Relaxed structures: Fm-3m KCl(100) on P42/mnm FeGa3(001)

2 cells of KCl(100) on 1 of FeGa3(001), with [010] along [100]; the film is strained by −1.2% and −1.2% in the plane and +0.5% along its normal. The learned potential PET-MAD placed the film on the substrate, for up to three pairs of terminations. DFT then relaxed up to 6 Å on each side of the interface, with the rest of the substrate held and the rest of the film rigid, and the same atoms of each slab alone.

The interface (12 Cl, 14 Fe, 42 Ga and 12 K atoms), relaxed in r2SCAN+rVV10:
80
Lattice="6.1677 0 0 0 6.1677 0 0 0 53.76" pbc="T T F"
Ga 5.197 1.046 6.748
Ga 4.296 3.467 6.852
Ga 0.485 3.198 7.93
Ga 2.995 6.121 7.885
Fe 5.194 5.211 8.069
Fe 0.89 0.898 8.209
Ga 0.973 5.196 9.646
Ga 5.188 0.991 9.656
Ga 2.158 2.087 9.776
Ga 4.057 4.047 9.774
Fe 4.046 2.122 11.344
Ga 0.004 3.089 11.319
Ga 3.091 6.158 11.326
Fe 2.128 4.041 11.352
Ga 2.126 2.126 12.878
Ga 4.042 4.042 12.878
Ga 5.21 0.958 13.047
Ga 0.958 5.21 13.047
Ga 3.084 0 14.578
Fe 0.966 0.966 14.578
Ga 0 3.084 14.578
Fe 5.202 5.202 14.578
Ga 5.21 0.958 16.108
Ga 0.958 5.21 16.108
Ga 2.126 2.126 16.278
Ga 4.042 4.042 16.278
Ga 3.084 0 17.808
Fe 4.05 2.118 17.808
Ga 0 3.084 17.808
Fe 2.118 4.05 17.808
Ga 2.126 2.126 19.339
Ga 4.042 4.042 19.339
Ga 5.21 0.958 19.508
Ga 0.958 5.21 19.508
Ga 3.084 0 21.039
Fe 0.966 0.966 21.039
Ga 0 3.084 21.039
Fe 5.202 5.202 21.039
Ga 5.21 0.958 22.569
Ga 0.958 5.21 22.569
Ga 2.126 2.126 22.739
Ga 4.042 4.042 22.739
Fe 4.053 2.118 24.268
Ga 0.001 3.11 24.286
Fe 2.126 4.044 24.274
Ga 3.065 6.163 24.284
Ga 2.116 2.115 25.802
Ga 4.071 4.022 25.831
Ga 5.163 0.965 25.925
Ga 1.013 5.165 26.037
Fe 5.285 5.302 27.417
Fe 0.926 0.97 27.548
Ga 6.166 3.153 27.708
Ga 3.008 5.735 27.68
Ga 2.728 2.022 28.613
Ga 5.073 0.972 28.887
K 5.027 3.783 31.129
Cl 1.96 3.573 31.294
K 1.892 0.476 31.429
Cl 5.01 0.677 31.539
K 1.953 3.697 34.443
Cl 5.037 3.758 34.424
Cl 1.942 0.616 34.517
K 5.026 0.673 34.568
K 1.949 0.659 37.62
Cl 5.033 0.659 37.62
Cl 1.949 3.743 37.62
K 5.033 3.743 37.62
Cl 1.949 0.659 40.755
K 5.033 0.659 40.755
K 1.949 3.743 40.755
Cl 5.033 3.743 40.755
K 1.959 0.666 43.887
Cl 5.04 0.665 43.888
Cl 1.956 3.749 43.888
K 5.043 3.749 43.887
Cl 1.952 0.664 47.014
K 5.037 0.664 46.988
K 1.953 3.748 46.988
Cl 5.036 3.748 47.014

The strained slab of Fm-3m KCl(100) alone (12 Cl and 12 K atoms), relaxed in r2SCAN+rVV10:
24
Lattice="6.1677 0 0 0 6.1677 0 0 0 28.8" pbc="T T F"
K 1.982 0.724 6.603
Cl 5.062 0.73 6.581
Cl 1.969 3.811 6.573
K 5.059 3.811 6.61
Cl 1.978 0.711 9.701
K 5.061 0.714 9.705
K 1.962 3.793 9.695
Cl 5.052 3.801 9.708
K 1.954 0.703 12.832
Cl 5.038 0.703 12.832
Cl 1.954 3.786 12.832
K 5.038 3.786 12.832
Cl 1.954 0.703 15.968
K 5.038 0.703 15.968
K 1.954 3.786 15.968
Cl 5.038 3.786 15.968
K 1.964 0.709 19.099
Cl 5.045 0.708 19.1
Cl 1.961 3.792 19.1
K 5.048 3.793 19.099
Cl 1.957 0.707 22.227
K 5.042 0.707 22.201
K 1.958 3.791 22.201
Cl 5.041 3.791 22.227

The interface (12 Cl, 14 Fe, 42 Ga and 12 K atoms), relaxed in r2SCAN+rVV10:
80
Lattice="6.1677 0 0 0 6.1677 0 0 0 53.76" pbc="T T F"
Ga 2.208 2.197 6.758
Ga 3.964 3.948 6.762
Ga 0.009 3.088 7.931
Ga 3.071 6.151 7.94
Fe 0.884 0.885 8.144
Fe 5.279 5.283 8.14
Ga 5.145 1.02 9.614
Ga 1.008 5.152 9.629
Ga 2.113 2.107 9.794
Ga 4.065 4.058 9.8
Ga 0.001 3.076 11.347
Ga 3.086 6.166 11.346
Fe 4.043 2.126 11.352
Fe 2.124 4.043 11.354
Ga 2.126 2.126 12.888
Ga 4.042 4.042 12.888
Ga 5.21 0.958 13.058
Ga 0.958 5.21 13.058
Ga 3.084 0 14.588
Fe 0.966 0.966 14.588
Ga 0 3.084 14.588
Fe 5.202 5.202 14.588
Ga 5.21 0.958 16.119
Ga 0.958 5.21 16.119
Ga 2.126 2.126 16.288
Ga 4.042 4.042 16.288
Ga 3.084 0 17.819
Fe 4.05 2.118 17.819
Ga 0 3.084 17.819
Fe 2.118 4.05 17.819
Ga 2.126 2.126 19.349
Ga 4.042 4.042 19.349
Ga 5.21 0.958 19.519
Ga 0.958 5.21 19.519
Ga 3.084 0 21.049
Fe 0.966 0.966 21.049
Ga 0 3.084 21.049
Fe 5.202 5.202 21.049
Ga 5.21 0.958 22.579
Ga 0.958 5.21 22.579
Ga 2.126 2.126 22.749
Ga 4.042 4.042 22.749
Ga 3.084 0 24.278
Fe 4.044 2.124 24.286
Ga 0.001 3.084 24.278
Fe 2.126 4.043 24.283
Ga 2.102 2.1 25.814
Ga 4.069 4.067 25.813
Ga 5.117 1.053 26.057
Ga 1.057 5.112 26.057
Fe 0.872 0.866 27.481
Fe 5.303 5.297 27.481
Ga 0.011 3.083 27.753
Ga 3.087 6.16 27.753
Ga 2.217 2.198 28.877
Ga 3.971 3.952 28.875
K 4.842 1.339 31.173
K 1.442 4.727 31.259
Cl 1.741 1.629 31.484
Cl 4.541 4.437 31.482
Cl 4.736 1.437 34.439
K 1.649 1.513 34.534
K 4.653 4.523 34.532
Cl 1.567 4.6 34.46
Cl 1.608 1.481 37.619
K 4.692 1.481 37.619
K 1.608 4.565 37.619
Cl 4.692 4.565 37.619
K 1.608 1.481 40.755
Cl 4.692 1.481 40.755
Cl 1.608 4.565 40.755
K 4.692 4.565 40.755
Cl 1.615 1.487 43.888
K 4.702 1.488 43.886
K 1.618 4.572 43.886
Cl 4.699 4.571 43.888
K 1.612 1.486 46.988
Cl 4.695 1.486 47.014
Cl 1.612 4.57 47.014
K 4.696 4.57 46.988
